Relaxed crystal structures

ZnGaPO (P63mc), relaxed in r2SCAN+rVV10:
{"group": "P6_3mc", "cell": {"a": 3.612, "c": 11.382}, "sites": [["Zn", "2b", "1/3", "2/3", 0], ["Ga", "2a", 0, 0, 0.2199], ["P", "2b", "1/3", "2/3", 0.7966], ["O", "2a", 0, 0, 0.0527]]}

ZnGaPO (Pca21), relaxed in r2SCAN+rVV10:
{"group": "Pca2_1", "cell": {"a": 6.06, "b": 6.989, "c": 5.84}, "sites": [["Ga", "4a", 0.055, 0.1531, 0], ["P", "4a", 0.077, 0.1464, 0.3941], ["Zn", "4a", 0.1074, 0.6023, 0.0665], ["O", "4a", 0.0852, 0.6086, 0.4185]]}

ZnGaPO (P3), relaxed in r2SCAN+rVV10:
{"group": "P3", "cell": {"a": 6.531, "c": 20.298}, "sites": [["P", "3d", 0.3311, 0.0012, 0], ["Ga", "3d", 0.6659, 0.0008, 0.0415], ["P", "3d", 0.6635, -0.0016, 0.158], ["Ga", "1a", 0, 0, 0.1951], ["Ga", "1b", "1/3", "2/3", 0.1992], ["Ga", "1c", "2/3", "1/3", 0.1978], ["P", "1a", 0, 0, 0.3112], ["P", "1b", "1/3", "2/3", 0.3159], ["P", "1c", "2/3", "1/3", 0.3148], ["Ga", "3d", 0.3293, 0.0008, 0.3534], ["P", "3d", 0.3227, 0.0018, 0.4701], ["Ga", "3d", 0.6483, -0.0035, 0.5097], ["O", "3d", 0.5443, -0.0024, 0.6008], ["O", "1a", 0, 0, 0.6074], ["Zn", "1b", "1/3", "2/3", 0.6331], ["Zn", "3d", 0.7949, 0.6737, 0.6332], ["O", "1b", "1/3", "2/3", 0.729], ["O", "3d", 0.8125, 0.6646, 0.7292], ["Zn", "1a", 0, 0, 0.7594], ["Zn", "3d", 0.5213, 0.0026, 0.7597], ["O", "1a", 0, 0, 0.856], ["O", "3d", 0.5311, 0.001, 0.856], ["Zn", "1b", "1/3", "2/3", 0.8807], ["Zn", "3d", 0.8071, 0.6705, 0.8906]]}

ZnGaPO (Pca21), relaxed in r2SCAN+rVV10:
{"group": "Pca2_1", "cell": {"a": 5.873, "b": 8.635, "c": 5.336}, "sites": [["Ga", "4a", 0.0916, 0.0928, 0], ["O", "4a", 0.1353, 0.0279, 0.3372], ["P", "4a", 0.0165, 0.3481, 0.9514], ["Zn", "4a", 0.2495, 0.5166, 0.1992]]}

ZnGaPO (P21), relaxed in r2SCAN+rVV10:
{"group": "P2_1", "cell": {"a": 5.582, "b": 5.312, "c": 43.204, "beta": 90.2}, "sites": [["Zn", "2a", 0.0849, 0.0093, 0.0188], ["Zn", "2a", 0.4159, 0.5093, 0.0189], ["O", "2a", 0.0844, 0.3818, 0.0182], ["O", "2a", 0.4164, 0.8818, 0.018], ["Zn", "2a", 0.9158, 0.5104, 0.0548], ["Zn", "2a", 0.5869, 0.0105, 0.0546], ["O", "2a", 0.9184, 0.8829, 0.056], ["O", "2a", 0.5842, 0.383, 0.0562], ["Zn", "2a", 0.0892, 0.0085, 0.0928], ["Zn", "2a", 0.4149, 0.509, 0.0929], ["O", "2a", 0.0838, 0.381, 0.0916], ["O", "2a", 0.4202, 0.8813, 0.0913], ["Zn", "2a", 0.9179, 0.5, 0.129], ["Zn", "2a", 0.5877, 0.0031, 0.1286], ["O", "2a", 0.9202, 0.8755, 0.1312], ["O", "2a", 0.5844, 0.3781, 0.1316], ["Ga", "2a", 0.0956, -0.0162, 0.1673], ["Ga", "2a", 0.4071, 0.4893, 0.1674], ["O", "2a", 0.1189, 0.3253, 0.1586], ["O", "2a", 0.3896, 0.831, 0.1582], ["P", "2a", 0.0423, 0.8319, 0.2168], ["P", "2a", 0.4823, 0.4046, 0.218], ["Ga", "2a", 0.229, 0.1465, 0.2486], ["Zn", "2a", 0.7353, 0.643, 0.2499], ["Zn", "2a", 0.7329, 0.0893, 0.2166], ["P", "2a", 0.4947, 0.9097, 0.2796], ["P", "2a", -0.0097, 0.4016, 0.2802], ["Ga", "2a", 0.2471, 0.6523, 0.3108], ["Ga", "2a", 0.7438, 0.1534, 0.3117], ["P", "2a", -0.004, 0.9002, 0.3427], ["P", "2a", 0.4959, 0.4052, 0.343], ["Ga", "2a", 0.2459, 0.1527, 0.374], ["Ga", "2a", 0.7473, 0.6532, 0.3744], ["P", "2a", 0.4974, 0.9039, 0.4057], ["P", "2a", -0.0024, 0.4021, 0.4057], ["Ga", "2a", 0.2486, 0.6529, 0.437], ["Ga", "2a", 0.7481, 0.153, 0.4372], ["P", "2a", -0.0008, 0.9026, 0.4685], ["P", "2a", 0.4991, 0.4034, 0.4686], ["Ga", "2a", 0.2498, 0.153, 0.5]]}

ZnGaPO (P21), no spin, relaxed in r2SCAN+rVV10:
{"group": "P2_1", "cell": {"a": 5.531, "b": 5.316, "c": 43.215, "beta": 90.29}, "sites": [["Zn", "2a", 0.0853, 0.0334, 0.0186], ["Zn", "2a", 0.4172, 0.5319, 0.019], ["O", "2a", 0.0833, 0.4046, 0.0183], ["O", "2a", 0.4193, 0.9042, 0.0183], ["Zn", "2a", 0.917, 0.5339, 0.0551], ["Zn", "2a", 0.5871, 0.032, 0.0554], ["O", "2a", 0.9208, 0.905, 0.0556], ["O", "2a", 0.5828, 0.4044, 0.0565], ["Zn", "2a", 0.0912, 0.0328, 0.0926], ["Zn", "2a", 0.4172, 0.5292, 0.0938], ["O", "2a", 0.0846, 0.4029, 0.0915], ["O", "2a", 0.4256, 0.9021, 0.0928], ["Zn", "2a", 0.9202, 0.5266, 0.1294], ["Zn", "2a", 0.5991, 0.0278, 0.1291], ["O", "2a", 0.9308, 0.8963, 0.1295], ["O", "2a", 0.5828, 0.4034, 0.1326], ["Zn", "2a", 0.1052, 0.0104, 0.1673], ["Ga", "2a", 0.4072, 0.5159, 0.1691], ["O", "2a", 0.1176, 0.3671, 0.1599], ["O", "2a", 0.4508, 0.8684, 0.1658], ["P", "2a", 0.0256, 0.8218, 0.2155], ["P", "2a", 0.4996, 0.3627, 0.2175], ["Ga", "2a", 0.2175, 0.1231, 0.2467], ["Ga", "2a", 0.7449, 0.6175, 0.2483], ["Zn", "2a", 0.6745, 0.0093, 0.1996], ["P", "2a", 0.4891, 0.8798, 0.2783], ["P", "2a", -0.0095, 0.3735, 0.2803], ["Ga", "2a", 0.2472, 0.6273, 0.3106], ["Ga", "2a", 0.7387, 0.1217, 0.311], ["P", "2a", -0.006, 0.8735, 0.3422], ["P", "2a", 0.4934, 0.3749, 0.3424], ["Ga", "2a", 0.2435, 0.125, 0.3738], ["Ga", "2a", 0.7459, 0.6239, 0.3739], ["P", "2a", 0.4961, 0.8749, 0.4053], ["P", "2a", -0.0039, 0.3744, 0.4055], ["Ga", "2a", 0.2479, 0.6248, 0.4369], ["Ga", "2a", 0.7469, 0.1244, 0.4369], ["P", "2a", -0.0013, 0.8746, 0.4684], ["P", "2a", 0.4987, 0.3748, 0.4685], ["Ga", "2a", 0.2497, 0.1246, 0.5]]}

ZnGaPO (P2), relaxed in r2SCAN+rVV10:
{"group": "P2", "cell": {"a": 5.353, "b": 5.716, "c": 16.717, "beta": 98.56}, "sites": [["Ga", "1a", 0, 0.61, 0], ["Ga", "1c", 0.5, 0.8813, 0], ["O", "2e", 0.3938, 0.1233, 0.0757], ["O", "2e", 0.35, 0.6326, 0.06], ["O", "2e", 0.8947, 0.3682, 0.0777], ["O", "2e", 0.851, 0.8584, 0.0608], ["Ga", "2e", 0.069, 0.0868, 0.1003], ["Ga", "2e", 0.5666, 0.4035, 0.1001], ["P", "2e", 0.1406, 0.003, 0.2434], ["P", "2e", 0.6218, 0.4818, 0.2435], ["Ga", "2e", 0.4189, 0.7411, 0.3287], ["Zn", "2e", 0.4182, 0.2423, 0.3248], ["Zn", "2e", 0.9212, 0.2424, 0.3322], ["Zn", "2e", 0.9067, 0.7449, 0.304], ["P", "2e", 0.7116, -0.0169, 0.4154], ["P", "2e", 0.208, 0.4993, 0.4156], ["Zn", "1d", 0.5, 0.2427, 0.5], ["Zn", "1b", 0, 0.7426, 0.5]]}

ZnGaPO (Pna21), relaxed in r2SCAN+rVV10:
{"group": "Pna2_1", "cell": {"a": 6.046, "b": 6.985, "c": 5.824}, "sites": [["O", "4a", 0.0806, 0.1402, 0], ["P", "4a", 0.4016, 0.121, 0.5107], ["Ga", "4a", 0.3929, 0.1425, 0.9066], ["Zn", "4a", 0.0546, 0.1045, 0.3532]]}

ZnGaPO (P21), relaxed in r2SCAN+rVV10:
{"group": "P2_1", "cell": {"a": 5.517, "b": 5.342, "c": 38.931, "beta": 89.85}, "sites": [["Zn", "2a", 0.0815, 0.0844, 0.0221], ["Zn", "2a", 0.4195, 0.5815, 0.0199], ["O", "2a", 0.0859, 0.4535, 0.0187], ["O", "2a", 0.4154, 0.9517, 0.0215], ["Zn", "2a", 0.9251, 0.586, 0.0603], ["Zn", "2a", 0.5854, 0.0822, 0.0616], ["O", "2a", 0.9198, 0.9559, 0.064], ["O", "2a", 0.5931, 0.451, 0.06], ["Zn", "2a", 0.0862, 0.0851, 0.1058], ["Zn", "2a", 0.436, 0.5781, 0.102], ["O", "2a", 0.1038, 0.4513, 0.099], ["O", "2a", 0.4175, 0.948, 0.1037], ["Zn", "2a", 0.9699, 0.5578, 0.144], ["Zn", "2a", 0.5952, 0.0986, 0.14], ["O", "2a", 0.9067, 0.925, 0.1471], ["O", "2a", 0.6309, 0.4565, 0.1406], ["Ga", "2a", 1.028, 0.0701, 0.1893], ["Zn", "2a", 0.4687, 0.5, 0.1868], ["O", "2a", 0.1948, 0.3172, 0.166], ["P", "2a", 0.2656, 0.7935, 0.2193], ["P", "2a", 0.7448, 0.2882, 0.2211], ["Ga", "2a", 0.5054, 0.0369, 0.2564], ["Ga", "2a", 1.0044, 0.544, 0.2542], ["P", "2a", 0.7558, 0.7865, 0.2905], ["P", "2a", 0.2515, 0.2923, 0.29], ["Ga", "2a", 1.0032, 0.0411, 0.3251], ["Ga", "2a", 0.503, 0.5374, 0.3252], ["P", "2a", 0.2531, 0.7902, 0.36], ["P", "2a", 0.752, 0.2885, 0.3603], ["Ga", "2a", 0.5018, 0.0387, 0.3952], ["Ga", "2a", 1.0021, 0.5399, 0.395], ["P", "2a", 0.7515, 0.789, 0.4301], ["P", "2a", 0.251, 0.2896, 0.43], ["Ga", "2a", 1.0006, 0.0396, 0.465], ["Ga", "2a", 0.5007, 0.539, 0.465], ["P", "2a", 0.2501, 0.7893, 0.5]]}

ZnGaPO (P21), relaxed in r2SCAN+rVV10:
{"group": "P2_1", "cell": {"a": 5.514, "b": 5.34, "c": 43.274, "beta": 89.86}, "sites": [["Zn", "2a", 0.668, 0.5838, -0.0005], ["O", "2a", 0.6662, 0.9538, 0.0012], ["Zn", "2a", 0.8323, 0.0842, 0.0382], ["Zn", "2a", 0.1701, 0.582, 0.0361], ["O", "2a", 0.8365, 0.4533, 0.0359], ["O", "2a", 0.1667, 0.9525, 0.0377], ["Zn", "2a", 0.6749, 0.5865, 0.0731], ["Zn", "2a", 0.3355, 0.083, 0.0739], ["O", "2a", 0.6702, 0.9567, 0.076], ["O", "2a", 0.3427, 0.4519, 0.0725], ["Zn", "2a", 0.8362, 0.0854, 0.1137], ["Zn", "2a", 0.1863, 0.5787, 0.1103], ["O", "2a", 0.8539, 0.4517, 0.1078], ["O", "2a", 0.1678, 0.9487, 0.1118], ["Zn", "2a", 0.7201, 0.5581, 0.1483], ["Zn", "2a", 0.345, 0.0992, 0.1445], ["O", "2a", 0.6567, 0.9256, 0.1509], ["O", "2a", 0.3809, 0.4572, 0.145], ["Ga", "2a", 0.778, 0.0701, 0.1889], ["Zn", "2a", 0.2191, 0.5004, 0.1866], ["O", "2a", 0.9453, 0.3172, 0.168], ["P", "2a", 0.0158, 0.7936, 0.2159], ["P", "2a", 0.495, 0.2884, 0.2176], ["Ga", "2a", 0.2556, 0.0372, 0.2493], ["Ga", "2a", 0.7546, 0.5441, 0.2473], ["P", "2a", 0.506, 0.7867, 0.28], ["P", "2a", 0.0018, 0.2924, 0.2795], ["Ga", "2a", 0.7535, 0.0412, 0.3111], ["Ga", "2a", 0.2534, 0.5376, 0.3113], ["P", "2a", 0.0035, 0.7904, 0.3426], ["P", "2a", 0.5024, 0.2886, 0.3428], ["Ga", "2a", 0.2523, 0.0389, 0.3742], ["Ga", "2a", 0.7525, 0.54, 0.374], ["P", "2a", 0.502, 0.7891, 0.4056], ["P", "2a", 0.0016, 0.2898, 0.4056], ["Ga", "2a", 0.7512, 0.0396, 0.4371], ["Ga", "2a", 0.2512, 0.5393, 0.4371], ["P", "2a", 0.0007, 0.7896, 0.4685], ["P", "2a", 0.5005, 0.2893, 0.4685], ["Ga", "2a", 0.25, 0.0394, 0.5]]}

ZnGaPO (P21), relaxed in r2SCAN+rVV10:
{"group": "P2_1", "cell": {"a": 5.524, "b": 5.35, "c": 12.921, "beta": 89.01}, "sites": [["Zn", "2a", 0.9623, 0.558, 0.0543], ["Zn", "2a", 0.5679, 0.0692, 0.0555], ["O", "2a", 0.8824, 0.9152, 0.0846], ["O", "2a", 0.6362, 0.4241, 0.0438], ["Ga", "2a", 0.0221, 0.0831, 0.1992], ["Zn", "2a", 0.4655, 0.5009, 0.187], ["O", "2a", 0.1878, 0.3292, 0.1242], ["P", "2a", 0.2741, 0.8122, 0.2841], ["P", "2a", 0.7448, 0.3125, 0.2944], ["Ga", "2a", 0.5046, 0.0537, 0.3988], ["Ga", "2a", 1.0056, 0.5694, 0.3912], ["P", "2a", 0.7561, 0.8102, 0.5023]]}

ZnGaPO (P21/c), relaxed in r2SCAN+rVV10:
{"group": "P2_1/c", "cell": {"a": 6.166, "b": 6.132, "c": 13.676, "beta": 90.06}, "sites": [["Zn", "4e", 0.1449, 0.2433, 0.3815], ["Zn", "4e", 0.3508, 0.6816, 0.5062], ["Ga", "4e", 0.1821, 0.1928, 0.1156], ["Ga", "4e", 0.3058, 0.7435, 0.7472], ["P", "4e", 0.1481, 0.6357, 0.895], ["P", "4e", 0.3364, 0.1253, 0.7466], ["O", "4e", 0.1682, 0.6248, 0.6322], ["O", "4e", 0.3282, 0.1546, 0.9956]]}

ZnGaPS (Pbcn), relaxed in r2SCAN+rVV10:
{"group": "Pbcn", "cell": {"a": 15.746, "b": 6.763, "c": 6.337}, "sites": [["Zn", "8d", 0.0796, 0.154, 0.0787], ["Ga", "8d", 0.1944, 0.3396, 0.5699], ["P", "8d", 0.1888, 0.3381, 0.9387], ["S", "8d", 0.074, 0.1728, 0.4509]]}
